Relaxed point defects in Rh5Cu (P4/mmm)

Each is one defect in a periodic cell, named by the atoms that it adds and removes. Nearby atoms may have rearranged, and its site needn't be the most stable one. Unless it was free, the lattice is the bulk crystal's, which may come from another functional.

One interstitial H atom (Cu4HRh20, net moment 1.6 μB), relaxed in r2SCAN with the lattice free:
25
Lattice="5.3822 0 0 8.0733 2.6911 -11.1879 -21.5287 0 22.3757" pbc="T T T"
Rh 5.401 2.673 -7.413
Rh 8.058 2.673 -7.413
Cu 6.729 1.345 -5.59
Rh 2.689 2.687 -3.787
Rh 5.387 2.687 -3.787
Rh 1.347 1.345 -1.924
Rh 4.038 1.345 -1.932
Rh -1.344 1.345 1.886
Rh 1.347 1.345 1.856
H -4.035 1.345 3.834
Cu -4.035 1.345 5.646
Cu -1.344 1.345 5.593
Rh -9.417 1.345 9.255
Rh -6.726 1.345 9.256
Rh -8.074 0.001 11.169
Rh -5.379 0.001 11.169
Rh -10.761 2.689 11.169
Rh -8.074 2.689 11.169
Rh -12.109 1.345 13.074
Rh -9.417 1.345 13.078
Rh -13.471 0.016 14.963
Rh -10.746 0.016 14.963
Cu -12.109 1.345 16.781
Rh -16.142 0.003 18.589
Rh -13.458 0.003 18.589
